Relaxed structures: amorphous SiO2/HfO2 with an oxide layer of 75% Al and 25% Ta

Each slab has the added oxide between SiO2 below and HfO2 above. Learned potentials melted, quenched and relaxed it. DFT then relaxed only its middle, for up to 12 steps.

A slab (Al6Hf24O110Si24Ta2), relaxed in r2SCAN:
166
Lattice="10.5 0 0 0 10.5 0 0 0 29" pbc="T T F"
O 6.931 1.698 5.245
O 6.355 4.455 5.475
O 7.755 9.486 5.469
O 8.863 3.273 5.594
O 6.727 7.056 5.744
O 9.401 7.14 5.832
Si 7.271 3.165 5.889
Si 6.895 0.259 6.047
O 5.298 10.439 6.049
O 0.881 2.665 6.082
Si 8.002 7.991 6.131
O 4.234 6.1 6.159
Si 5.842 5.8 6.29
O 1.516 6.285 6.298
O 3.029 1.208 6.667
Si 10.006 3.238 6.731
O 3.01 3.944 6.689
Si 10.464 6.344 6.838
Si 2.876 5.554 6.883
Si 2.219 2.569 7.001
O 10.113 4.796 7.177
Si 4.367 0.51 7.252
O 7.133 3.147 7.502
O 7.339 0.576 7.605
O 8.03 8.326 7.716
O 6.109 5.636 7.877
O 9.803 2.257 8.05
O 5.075 1.674 8.155
O 4.183 9.731 8.215
O 10.271 7.116 8.262
Si 6.678 1.872 8.372
O 2.779 5.827 8.483
O 1.797 2.549 8.581
Si 8.895 7.682 8.921
Si 0.311 2.34 9.288
Si 6.401 6.337 9.318
O 5.727 7.807 9.25
O 8.002 6.479 9.532
Si 4.528 8.847 9.498
O 7.371 1.866 9.845
Si 2.616 6.481 9.943
O 3.248 7.981 9.972
O 9.208 8.722 10.119
O 10.246 1.129 10.18
O 0.073 3.676 10.213
O 1.136 6.602 10.589
O 5.018 9.937 10.575
O 5.898 5.579 10.661
O 3.356 5.446 10.937
Al 8.633 1.255 10.962
Si 9.168 8.724 11.73
Si 0.349 3.54 11.798
Si 4.726 5.469 11.778
Si 5.248 0.274 11.901
O 6.964 0.601 12.032
O 4.089 1.369 12.033
O 1.876 2.999 11.959
Si 0.762 6.507 12.167
O 9.428 10.296 12.183
O 7.655 8.494 12.293
O 9.781 2.396 12.426
O 10.11 7.634 12.43
O 0.2 5.006 12.483
O 4.865 4.108 12.643
Si 2.664 1.798 12.737
O 4.608 6.713 12.849
O 1.617 0.604 12.865
O 1.997 6.933 13.095
Si 7.053 9.751 13.119
Al 10.455 0.872 13.212
O 5.42 9.738 13.163
Si 3.384 6.893 13.933
O 3.058 2.432 14.18
Ta 4.846 3.532 14.481
O 7.823 10.01 14.485
O 5.729 1.943 14.605
O 3.386 5.515 14.843
O 3.456 8.174 14.893
O 10.181 0.811 14.963
O 6.174 4.731 15.068
O 0.471 5.836 15.507
O 2.784 0.175 15.688
O 8.077 2.091 15.696
Al 9.256 9.949 15.651
O 5.271 9.786 15.949
Al 2.658 1.903 16.024
O 1.165 3.052 15.996
Si 3.705 9.389 15.983
Hf 6.557 0.753 16.115
O 8.113 7.057 16.061
O 3.91 3.343 16.202
Al 9.845 6.92 16.175
O 10.337 8.65 16.248
Ta 9.716 2.642 16.326
Hf 2.051 5.04 16.311
Hf 7.212 5.287 16.61
O 9.011 4.331 16.814
O 8.043 10.037 16.944
O 3.449 8.79 17.501
O 1.933 6.638 17.713
O 5.818 1.542 17.809
O 2.952 1.73 17.843
O 9.845 1.682 17.843
O 6.061 4.303 17.924
O 6.453 6.747 17.917
O 9.698 6.856 18.019
O 2.688 4.343 18.104
Hf 7.892 8.262 18.11
Hf 4.39 3.264 18.323
Hf 0.807 8.31 18.3
O 6.262 9.283 18.811
Al 4.549 8.657 18.882
O 1.252 10.116 18.949
O 9.454 9.259 19.029
Hf 6.013 0.653 19.622
Hf 9.793 0.67 19.604
Hf 2.605 0.877 19.59
Hf 2.485 5.73 19.581
Hf 6.178 5.675 19.645
Hf 9.547 5.694 19.742
O 7.918 4.639 19.759
O 4.381 4.703 19.848
O 0.76 4.773 19.837
O 4.159 10.074 19.828
O 4.378 7.258 19.93
O 7.902 1.346 19.966
O 7.883 7.248 20.045
O 4.466 2.064 20.05
O 0.999 7.387 20.064
O 0.878 1.853 20.167
O 2.641 0.831 21.744
O 6.143 0.831 21.743
O 9.639 0.825 21.741
O 2.635 6.08 21.741
O 6.141 6.082 21.738
O 9.644 6.075 21.739
O 2.641 3.356 21.932
O 6.14 3.357 21.93
O 9.64 3.351 21.935
O 2.641 8.606 21.933
O 6.14 8.608 21.93
O 9.642 8.602 21.932
Hf 0.891 2.237 22.224
Hf 4.391 2.24 22.224
Hf 7.889 2.238 22.225
Hf 0.89 7.486 22.225
Hf 4.389 7.492 22.222
Hf 7.89 7.489 22.22
Hf 2.64 4.824 23.323
Hf 6.141 4.825 23.32
Hf 9.641 4.823 23.324
Hf 2.641 10.073 23.325
Hf 6.142 10.074 23.324
Hf 9.641 10.071 23.324
O 0.888 0.863 23.695
O 4.391 0.865 23.695
O 7.891 0.865 23.699
O 4.391 3.675 23.75
O 0.888 6.113 23.7
O 4.389 6.116 23.691
O 7.89 6.116 23.691
O 7.89 8.923 23.747
O 0.892 3.672 23.75
O 7.888 3.675 23.75
O 0.891 8.922 23.752
O 4.392 8.924 23.751

A slab (Al6Hf24O110Si24Ta2), relaxed in r2SCAN:
166
Lattice="10.5 0 0 0 10.5 0 0 0 29" pbc="T T F"
O 0.493 5.216 5.219
O 2.573 7.153 5.407
O 10.473 7.84 5.662
O 10.097 2.412 5.823
Si 1.056 6.641 5.845
O 5.292 7.533 5.927
O 3.752 9.564 5.959
O 7.954 8.522 6.072
Si 0.107 3.94 6.211
O 7.368 5.939 6.287
Si 3.743 7.962 6.259
O 5.491 1.182 6.426
Si 6.806 7.455 6.543
O 10.063 10.273 6.549
Si 9.496 8.738 6.615
O 2.925 1.389 6.698
Si 4.159 0.345 6.851
Si 9.605 1.288 6.931
O 1.523 3.655 6.915
O 8.011 1.134 6.959
O 6.892 3.44 7.08
O 9.396 4.462 7.149
Si 7.82 4.749 7.312
Si 6.64 1.864 7.357
O 1.114 6.364 7.437
Si 2.595 2.684 7.589
O 3.295 7.754 7.824
O 3.906 3.559 7.908
O 6.683 7.696 8.154
O 9.544 8.254 8.176
O 10.08 1.79 8.425
O 5.128 5.672 8.376
O 4.412 10.347 8.388
Si 2.109 6.927 8.569
O 7.615 5.301 8.831
O 6.284 1.548 8.922
O 2.072 2.208 9.025
Si 4.027 4.717 9.029
Si 6.416 6.373 9.039
O 2.748 5.643 9.313
Si 0.572 2.469 9.538
Si 5.384 0.353 9.617
O 1.042 7.448 9.682
Si 10.163 8.311 9.659
O 0.391 3.977 10.128
O 6.347 9.645 10.191
O 0.339 9.67 10.238
O 4.43 3.973 10.38
O 8.758 8.182 10.518
O 8.568 0.327 10.593
O 6.071 6.713 10.572
O 4.492 0.817 10.876
O 0.447 1.604 10.886
Si 7.759 9.434 10.932
Si 10.098 0.294 11.09
Si 0.723 4.4 11.7
Si 3.955 4.115 11.92
O 2.34 4.405 11.964
Si 6.132 6.269 12.146
O 10.407 5.693 12.228
O 7.609 5.662 12.344
Si 4.08 1.135 12.428
O 4.868 5.293 12.527
O 7.783 9.397 12.562
O 10.059 0.173 12.742
O 2.512 0.873 12.723
O 4.319 2.737 12.659
O 0.059 3.289 12.707
O 5.954 7.515 13.116
O 4.975 0.316 13.474
Hf 1.07 1.855 13.637
Ta 9.025 5.251 13.598
Si 8.723 10.2 13.617
O 7.724 0.925 14.089
O 7.856 3.839 14.085
O 8.738 6.747 14.701
Al 6.072 0.362 14.763
O 2.053 3.006 14.836
Al 5.66 7.796 14.755
O 9.14 9.366 14.909
Al 7.608 2.465 15.004
O 10.179 4.605 15.018
O 3.979 8.02 15.009
O 10.355 1.183 15.088
O 6.499 9.257 15.4
O 6.086 1.872 15.756
O 2.059 6.072 15.779
O 6.441 6.728 16.007
Hf 1.207 4.271 16.067
Hf 8.235 8.074 16.054
Ta 2.795 7.646 16.334
O 1.748 9.178 16.335
Si 9.892 1.611 16.549
O 8.473 2.383 16.521
O 0.513 2.601 17.13
O 9.618 8.165 17.625
O 9.809 0.426 17.696
O 4.261 7.346 17.687
O 4.604 1 17.853
Hf 6.135 2.231 17.867
O 5.357 4.26 17.865
O 10.36 4.904 17.894
Hf 6.057 6.188 17.923
O 2.236 4.223 18.097
O 7.055 8.085 18.128
O 1.722 7.397 18.222
Hf 0.946 9.509 18.173
O 7.147 0.504 18.252
O 1.816 0.841 18.377
Al 1.369 2.546 18.692
Al 1.184 5.763 18.781
Al 6.487 9.546 18.914
O 7.832 5.847 18.974
O 7.91 2.711 19.156
Hf 9.131 4.319 19.364
Hf 8.834 7.786 19.438
Hf 3.56 0.714 19.474
Hf 8.805 0.8 19.475
Hf 3.879 4.186 19.463
O 2.541 9.376 19.541
Hf 3.453 7.593 19.581
O 10.418 2.558 19.818
O 5.109 6.111 19.834
O 5.205 2.534 19.871
O 2.686 2.571 19.895
O 5.043 9.473 19.855
O 10.295 9.478 19.883
O 2.557 5.824 19.961
O 10.32 6.154 19.968
O 7.844 9.508 20.044
O 3.98 0.781 21.564
O 9.231 0.778 21.559
O 3.98 4.285 21.566
O 9.232 4.279 21.555
O 3.98 7.781 21.566
O 9.229 7.778 21.556
O 6.51 0.777 21.75
O 1.26 0.777 21.763
O 1.261 4.276 21.76
O 6.511 4.277 21.751
O 1.26 7.779 21.761
O 6.507 7.775 21.758
Hf 0.147 2.527 22.045
Hf 5.395 2.527 22.041
Hf 0.148 6.027 22.041
Hf 5.393 6.025 22.049
Hf 0.147 9.526 22.044
Hf 5.395 9.527 22.043
Hf 7.981 0.775 23.142
Hf 7.983 4.274 23.14
Hf 7.984 7.774 23.142
Hf 2.734 0.777 23.151
Hf 2.733 4.277 23.152
Hf 2.733 7.777 23.153
O 4.03 2.53 23.518
O 9.278 2.53 23.516
O 4.03 6.028 23.527
O 9.279 6.024 23.513
O 4.032 9.53 23.522
O 9.28 9.523 23.516
O 1.588 2.527 23.577
O 6.837 2.525 23.564
O 1.587 6.028 23.572
O 6.838 6.023 23.57
O 1.589 9.528 23.576
O 6.838 9.528 23.565

A slab (Al6Hf24O110Si24Ta2), relaxed in r2SCAN:
166
Lattice="10.5 0 0 0 10.5 0 0 0 29" pbc="T T F"
O 1.396 0.926 5.423
O 4.021 1.155 5.465
O 2.792 8.955 5.47
O 6.609 2.054 5.619
O 0.823 3.657 5.729
Si 2.76 0.124 5.883
O 9.337 1.757 5.87
O 4.261 6.503 5.92
O 4.731 3.863 5.993
Si 0.438 2.083 6.113
Si 5.057 2.26 6.151
O 1.676 6.366 6.317
Si 2.963 7.455 6.301
O 9.622 5.495 6.53
Si 7.914 2.068 6.624
Si 0.707 5.04 6.667
Si 5.08 5.308 6.718
O 6.716 5.609 6.731
O 8.079 3.522 7.328
Si 8.201 5.135 7.3
O 2.84 0.066 7.502
O 0.707 1.94 7.695
O 7.493 1.018 7.814
O 5.08 1.998 7.764
O 3.342 8.028 7.778
O 5.368 9.921 8.077
O 1.086 4.467 8.179
O 4.499 5.243 8.248
Si 3.788 9.513 8.271
Si 6.01 0.874 8.493
O 8.447 5.785 8.757
Si 0.792 3.009 8.898
O 5.747 7.49 9.135
Si 4.759 6.251 9.504
O 9.847 7.842 9.545
O 7.737 9.346 9.69
O 2.068 2.466 9.775
O 9.996 2.809 9.848
O 10.18 0.138 9.875
O 3.542 9.651 9.903
Si 8.943 6.562 10.045
O 5.916 1.062 10.1
O 3.391 6.82 10.181
Si 9.329 9.271 10.176
Si 6.676 8.24 10.255
O 5.573 5.457 10.649
Si 9.785 1.47 10.757
O 2.097 4.716 10.829
O 7.663 7.115 10.885
Si 2.711 3.236 11.036
O 9.676 5.525 11.034
O 8.268 1.16 11.117
O 4.316 3.215 11.07
O 6.895 3.305 11.158
Si 6.795 1.689 11.311
O 5.648 8.868 11.343
Si 2.631 6.139 11.443
Si 4.112 9.411 11.407
Si 5.564 4.142 11.541
O 9.454 9.085 11.739
O 1.242 6.727 12.062
O 10.427 1.741 12.222
Si 0.012 5.718 12.385
O 3.133 8.497 12.368
O 4.027 0.166 12.485
O 2.265 2.655 12.476
O 3.661 5.763 12.565
O 6.348 1.456 12.859
O 0.321 4.306 13.081
Si 0.797 2.737 13.174
O 5.633 4.228 13.188
Al 9.857 8.642 13.285
O 9.68 6.766 13.417
Al 4.976 0.834 13.927
O 0.774 9.542 13.886
Ta 2.652 9.641 13.913
Al 4.211 4.979 13.951
O 8.325 4.653 14.197
O 7.096 6.997 14.184
O 8.653 9.345 14.332
Hf 7.135 3.048 14.433
Si 8.453 6.203 14.523
O 3.139 0.846 14.659
O 0.776 2.17 14.694
O 2.95 4.056 14.801
O 5.486 9.801 14.753
O 5.361 2.141 15.072
O 8.456 1.776 15.209
O 4.306 6.111 15.245
Hf 6.973 8.626 15.304
O 3.114 8.774 15.439
Hf 9.626 0.016 15.744
O 9.003 6.902 15.872
Hf 2.295 2.464 16.028
O 1.431 6.626 16.035
O 6.999 3.55 16.349
Ta 2.888 5.516 16.316
O 0.177 9.157 16.618
Al 4.389 9.277 16.572
Al 0.01 7.434 16.687
O 5.688 8.015 16.794
O 7.929 9.767 16.767
Al 8.564 2.571 16.945
O 1.603 4.108 17.01
O 4.793 0.431 17.145
Hf 5.564 2.329 17.131
O 4.065 3.733 17.074
O 9.454 4.006 17.233
O 9.833 1.238 17.314
O 2.208 1.308 17.686
O 3.731 6.136 17.936
O 7.334 1.656 18.015
O 10.284 6.894 18.339
O 3.89 8.875 18.306
Hf 0.181 4.54 18.593
Hf 5.21 7.383 18.682
Hf 7.493 10.264 18.715
O 7.273 7.945 18.922
Hf 0.474 0.901 19.035
O 4.644 2.35 19.038
Hf 3.854 0.425 19.079
Hf 3.942 4.292 19.122
O 0.236 2.739 19.284
O 5.513 5.421 19.599
O 9.259 10.118 19.613
O 2.125 4.741 19.691
Hf 8.911 7.146 19.719
O 5.724 10.167 19.683
O 9.059 5.217 19.754
O 2.078 10.374 19.782
O 0.408 1.134 21.369
O 3.918 1.134 21.371
O 7.408 1.134 21.372
O 0.412 6.385 21.369
O 3.916 6.383 21.37
O 7.41 6.384 21.37
O 0.412 3.854 21.558
O 3.914 3.853 21.56
O 7.416 3.854 21.562
O 0.408 9.105 21.572
O 3.912 9.104 21.569
O 7.406 9.103 21.571
Hf 2.164 4.968 21.847
Hf 5.665 4.971 21.847
Hf 9.164 4.969 21.848
Hf 2.16 10.216 21.853
Hf 5.66 10.221 21.858
Hf 9.157 10.217 21.855
Hf 0.41 2.381 22.952
Hf 3.912 2.382 22.954
Hf 7.412 2.383 22.956
Hf 0.409 7.628 22.959
Hf 3.91 7.629 22.958
Hf 7.407 7.628 22.959
O 2.16 1.082 23.325
O 5.661 1.086 23.335
O 9.157 1.083 23.328
O 2.16 6.329 23.325
O 5.661 6.331 23.329
O 9.161 6.331 23.327
O 2.161 3.524 23.372
O 5.663 3.528 23.373
O 9.165 3.526 23.378
O 2.16 8.772 23.381
O 5.657 8.775 23.387
O 9.156 8.772 23.383

A slab (Al6Hf24O110Si24Ta2), relaxed in r2SCAN:
166
Lattice="10.5 0 0 0 10.5 0 0 0 29" pbc="T T F"
O 1.267 0.123 5.344
O 0.49 7.967 5.449
O 6.557 0.323 5.539
O 2.345 2.781 5.516
O 9.202 10.196 5.585
O 3.813 0.568 5.656
O 9.549 5.747 5.837
O 5.148 8.707 5.945
Si 0.176 9.542 5.916
Si 2.338 1.19 5.974
O 1.743 5.409 6.002
O 7.135 4.186 6.162
O 4.388 4.452 6.229
Si 0.481 6.482 6.234
Si 5.132 10.328 6.202
O 7.004 6.656 6.258
Si 2.765 4.144 6.371
Si 8.097 5.47 6.538
Si 7.849 10.387 6.47
Si 6.256 7.944 6.877
Si 5.749 4.013 7.053
O 7.51 8.94 7.14
O 0.181 9.492 7.531
O 1.971 1.234 7.557
O 5.652 2.505 7.607
O 7.8 0.941 7.731
O 5.297 0.058 7.827
O 0.517 6.892 7.808
O 2.685 3.723 7.942
O 8.501 5.274 8.113
O 5.387 7.601 8.207
Si 6.307 1.23 8.379
O 5.978 4.854 8.443
Si 0.326 8.301 8.599
Si 2.272 2.344 8.687
O 1.848 8.599 9.242
Si 7.3 5.268 9.262
O 3.384 1.718 9.691
O 1.087 2.845 9.668
Si 5.23 7.197 9.753
O 9.85 8.253 9.856
O 6.356 1.215 9.969
O 6.767 6.628 10.027
O 7.656 4.126 10.333
O 4.444 8.541 10.314
O 4.236 6.069 10.424
Si 2.812 8.704 10.537
Si 3.17 1.173 11.218
Si 1.338 3.382 11.184
O 2.621 10.156 11.235
O 2.231 4.735 11.404
O 2.35 7.467 11.517
Si 9.696 7.936 11.451
Si 6.147 1.123 11.574
Si 3.134 6.05 11.633
O 10.364 3.701 11.7
O 10.021 6.358 11.689
O 8.129 8.152 11.676
Si 7.095 3.944 11.86
O 4.587 1.29 11.96
O 2.094 2.155 11.954
O 5.75 4.748 12.124
O 6.984 2.359 12.196
O 6.628 10.214 12.172
Si 9.752 4.971 12.475
O 10.488 8.926 12.466
O 8.215 4.663 12.78
Si 7.17 8.803 12.769
O 6.052 7.725 13.135
O 3.734 6.1 13.235
Al 5.608 6.047 13.268
Al 10.032 9.862 13.834
O 10.463 4.995 13.904
O 8.182 9.3 13.997
O 9.427 1.008 14.134
O 6.316 5.327 14.677
Al 7.82 0.373 14.842
Al 3.074 6.626 14.932
O 2.597 8.296 14.872
O 6.221 0.882 14.997
O 0.861 10.267 15.214
O 1.708 5.755 15.653
Al 10.201 1.196 15.833
Ta 0.021 5.039 15.767
Si 2.266 9.535 15.81
O 3.528 0.11 15.983
Al 4.913 1.358 15.963
O 10.18 3.046 16.021
O 9.369 6.451 16.024
O 4.626 3.137 16.146
O 4.287 6.278 16.144
O 8.793 0.075 16.261
Ta 6.039 4.592 16.313
O 7.459 3.442 16.606
O 2.122 9.062 17.419
O 7.131 5.7 17.642
O 10.353 1.256 17.712
O 5.078 1.242 17.767
O 10.009 4.895 17.849
O 10.124 8.451 17.873
O 2.524 1.489 18.049
Hf 9.044 2.961 17.972
O 4.955 4.79 18.041
Hf 8.908 6.808 18.049
O 4.676 8.416 18.034
O 7.585 8.478 17.983
O 2.441 4.811 18.073
O 7.821 1.37 18.22
Hf 3.846 6.539 18.156
Hf 3.699 3.143 18.328
Hf 8.91 10.086 18.262
Hf 3.737 10.211 18.266
Hf 1.01 8.451 19.378
Hf 1.088 1.39 19.459
Hf 6.333 1.377 19.506
O 10.45 3.094 19.533
Hf 0.983 4.9 19.455
Hf 6.434 4.975 19.502
Hf 6.242 8.412 19.479
O 10.423 6.67 19.58
O 5.182 3.062 19.706
O 7.79 3.405 19.744
O 5.17 6.62 19.714
O 2.447 6.884 19.677
O 10.415 10.191 19.724
O 5.167 10.203 19.758
O 7.743 6.645 19.913
O 2.46 10.1 19.875
O 2.443 3.162 19.976
O 7.672 10.105 19.967
O 1.332 1.436 21.571
O 6.578 1.441 21.576
O 1.323 4.94 21.575
O 6.575 4.935 21.561
O 1.325 8.43 21.576
O 6.578 8.431 21.57
O 3.856 1.434 21.77
O 9.105 1.438 21.764
O 3.849 4.935 21.763
O 9.103 4.938 21.773
O 3.853 8.433 21.764
O 9.104 8.439 21.777
Hf 2.74 3.185 22.054
Hf 7.989 3.188 22.055
Hf 2.735 6.685 22.058
Hf 7.991 6.687 22.055
Hf 2.741 10.184 22.056
Hf 7.992 10.188 22.06
Hf 5.326 4.934 23.146
Hf 0.075 1.437 23.153
Hf 5.324 1.435 23.159
Hf 0.074 4.937 23.162
Hf 0.076 8.436 23.163
Hf 5.324 8.432 23.152
O 1.369 3.188 23.526
O 6.618 3.192 23.527
O 1.368 6.687 23.536
O 6.617 6.681 23.522
O 1.369 10.187 23.526
O 6.617 10.184 23.527
O 4.178 3.186 23.58
O 9.427 3.185 23.583
O 4.177 6.685 23.579
O 9.426 6.688 23.588
O 4.178 10.183 23.583
O 9.429 10.193 23.588

A slab (Al6Hf24O110Si24Ta2), relaxed in r2SCAN:
166
Lattice="10.5 0 0 0 10.5 0 0 0 29" pbc="T T F"
O 7.506 3.908 5.207
O 5.923 6.235 5.397
O 10.264 2.8 5.485
Si 8.931 3.667 5.994
O 4.933 3.802 6.041
Si 6.281 4.722 5.969
O 3.517 6.931 6.026
O 5.306 8.948 6.039
O 1.143 0.468 6.115
O 2.437 2.69 6.121
O 4.754 1.205 6.333
O 9.44 5.187 6.303
Si 5.055 7.336 6.263
Si 0.943 2.064 6.4
O 1.452 8.335 6.521
Si 3.985 2.627 6.67
O 1.377 5.684 6.846
Si 2.263 7.018 7.029
Si 4.836 10.209 6.998
Si 1.723 9.815 7.1
O 8.547 2.899 7.376
O 3.308 9.922 7.425
O 6.855 5.044 7.458
Si 10.419 5.594 7.525
O 5.298 7.05 7.85
O 0.447 2.175 7.97
O 3.798 2.827 8.274
O 10.167 6.987 8.301
O 5.816 10.239 8.303
Si 6.586 6.3 8.442
O 7.691 7.498 8.507
O 1.031 9.946 8.522
Si 9.658 3 8.555
O 2.628 7.058 8.61
O 10.247 4.505 8.707
Si 9.072 7.588 9.362
O 9.436 9.121 9.62
Si 5.787 0.426 9.727
O 6.8 1.677 9.743
Si 3.684 2.396 9.824
Si 0.477 9.517 9.91
O 4.273 0.908 9.998
O 9.155 2.641 10.02
O 6.234 5.969 9.992
Si 2.514 7.14 10.262
O 2.199 2.292 10.474
O 1.445 8.368 10.526
O 4.571 3.425 10.658
O 4.064 7.412 10.725
O 0.374 0.352 10.764
Si 7.82 2.272 10.835
O 6.215 9.89 10.822
O 9.166 7.024 10.938
O 2.071 5.964 11.303
Si 5.385 6.593 11.255
Si 1.526 1.195 11.462
O 7.078 3.516 11.554
O 8.271 1.192 11.938
Si 5.505 3.77 11.929
O 2.526 0.178 12.187
O 5.14 5.316 12.22
O 6.094 7.628 12.24
Al 5.782 9.287 12.306
Si 9.496 7.668 12.409
O 9.393 9.303 12.473
O 0.653 1.983 12.597
Si 8.556 0.07 13.02
Al 1.62 5.748 12.999
O 0.546 7.429 12.972
O 5.155 2.92 13.236
O 0.304 4.622 13.379
O 7.07 9.916 13.406
O 8.551 7.107 13.6
O 4.79 10.078 13.611
Al 3.089 0.14 13.797
O 2.678 4.252 13.865
Ta 1.081 3.07 14.021
O 9.09 0.738 14.386
O 2.773 1.788 14.389
Al 3.962 3.143 14.437
Al 1.17 8.159 14.502
O 2.032 6.593 14.694
Si 6.099 10.094 14.806
O 2.371 9.414 14.888
O 6.204 1.163 15.337
Ta 8.561 7.056 15.51
O 0.146 2.651 15.59
O 10.269 8.276 15.562
O 7.533 9.575 15.712
O 9.13 5.376 15.817
O 5.154 9.223 15.865
O 4.424 3.117 16.132
O 6.793 7.091 16.069
Hf 8.297 0.974 16.181
Si 2.206 6.195 16.299
O 3.648 5.712 16.727
Al 5.2 1.618 16.798
O 1.21 5.061 16.835
O 8.142 2.886 16.933
Hf 3.417 9.191 16.944
O 1.911 7.666 16.991
Hf 10.11 3.931 17.061
O 3.853 0.607 17.323
Hf 6.649 8.658 17.383
O 8.728 7.855 17.457
O 9.42 0.117 17.642
Hf 0.141 8.846 17.612
O 6.517 0.364 17.701
O 1.774 10.011 17.921
Hf 3.989 4.172 17.969
O 5.849 5.251 18.011
O 4.739 8.136 18.206
O 5.523 2.683 18.311
O 9.085 5.156 18.415
Hf 7.331 3.989 18.503
O 10.274 2.708 18.649
O 2.704 2.825 18.693
Hf 2.387 0.996 19.246
O 0.022 7.857 19.277
O 7.075 7.879 19.287
Hf 8.826 6.876 19.412
Hf 9.323 1.223 19.511
Hf 5.479 6.566 19.5
Hf 6.021 1.099 19.58
O 7.595 2.506 19.776
O 4.04 5.206 19.854
O 0.534 0.322 20.017
O 4.114 0.275 19.978
O 7.611 10.492 20.04
O 7.283 5.415 20.056
O 2.245 1.286 21.641
O 5.746 1.29 21.641
O 9.246 1.285 21.642
O 2.244 6.534 21.625
O 5.742 6.538 21.624
O 9.248 6.534 21.628
O 2.245 4.004 21.825
O 5.747 4.009 21.828
O 9.249 4.004 21.823
O 2.244 9.259 21.832
O 5.747 9.263 21.835
O 9.245 9.259 21.832
Hf 0.497 5.121 22.107
Hf 3.995 5.12 22.106
Hf 7.499 5.12 22.104
Hf 0.495 10.373 22.123
Hf 3.995 10.373 22.123
Hf 7.497 10.374 22.125
Hf 2.246 2.536 23.223
Hf 5.747 2.538 23.222
Hf 9.248 2.538 23.222
Hf 2.244 7.78 23.214
Hf 5.745 7.781 23.214
Hf 9.245 7.782 23.215
O 0.499 1.239 23.599
O 3.997 1.239 23.598
O 7.497 1.241 23.6
O 0.496 3.683 23.641
O 3.995 3.681 23.639
O 7.499 3.683 23.637
O 0.498 6.485 23.583
O 3.994 6.483 23.582
O 7.494 6.486 23.578
O 0.493 8.926 23.645
O 3.993 8.925 23.643
O 7.496 8.927 23.647
